Relaxed structures: RuO2 on AlGaSb2(001)

The contact is strained to fit the semiconductor's face, in one or more orientations, and the learned potential PET-MAD chose the terminations. DFT then relaxed each cell, with the semiconductor's middle held.

A periodic cell with two interfaces (Al11Ga8O31Ru10Sb16), relaxed in r2SCAN:
76
Lattice="4.3582 4.3582 0 -4.3582 4.3582 0 -1.2778 0.4708 36.6193" pbc="T T T"
Sb -2.179 4.358 0
Sb 2.179 4.358 0
Al -2.179 2.179 1.544
Al -2.179 6.537 1.544
Sb 0 2.179 3.088
Sb 0 6.537 3.088
Ga -4.358 4.358 4.62
Ga 0 4.358 4.62
Sb -2.179 4.358 6.152
Sb 2.179 4.358 6.152
Al -2.079 2.144 7.709
Al -2.253 6.57 7.677
Sb 0.012 6.821 9.107
Sb 0.037 2.243 9.346
Ga -3.66 4.407 10.793
Sb -0.976 4.811 10.809
O -1.711 6.188 12.069
O -4.079 4.067 12.614
Sb -1.184 2.398 12.822
O 1.757 5.489 12.898
Al -0.881 7.178 13.213
O -0.047 1.844 14.346
O -1.806 3.602 14.295
O 2.417 3.555 14.413
O -0.119 6.154 14.437
Ga -3.246 4.754 14.451
Al 1.264 4.969 14.582
Ru -0.929 2.746 16.03
O -4.069 3.97 15.992
O 0.376 4.08 15.971
O -2.355 5.667 15.97
O 2.088 5.777 15.996
Ru -1.061 7.001 16.016
Ru -3.195 4.837 17.545
O -0.133 1.883 17.569
O -1.795 3.544 17.567
O 2.496 3.517 17.56
Ru 1.208 4.919 17.567
O -0.189 6.205 17.559
O -4.033 4.012 19.138
O -2.359 5.682 19.131
Ru -1.038 7.041 19.125
Ru -0.956 2.718 19.173
O 0.368 4.073 19.156
O 2.036 5.748 19.166
O 2.511 3.537 20.716
Ru -3.184 4.844 20.715
O -0.19 6.223 20.717
O -0.128 1.874 20.763
O -1.779 3.54 20.781
Ru 1.208 4.906 20.76
Ru -0.991 7.015 22.241
Ru -0.928 2.696 22.333
O -4.034 3.997 22.298
O -2.324 5.691 22.279
O 2.036 5.774 22.332
O 0.408 4.047 22.439
Al -3.112 4.807 23.606
Al 0.917 5.248 23.699
O -0.407 6.354 23.91
O 0.066 1.687 24.086
O -1.939 3.564 24.126
Al -1.328 2.146 25.084
O 1.897 5.203 25.093
Sb -1.98 6.999 27.256
Sb -0.538 2.655 27.593
Ga 3.068 4.705 28.891
Ga -1.273 4.93 28.904
Sb -3.457 4.829 30.467
Sb 0.901 4.829 30.467
Al 0.901 2.65 32.011
Al 0.901 7.008 32.011
Sb -1.278 2.65 33.556
Sb -1.278 7.008 33.556
Ga -1.278 4.829 35.088
Ga 3.08 4.829 35.088
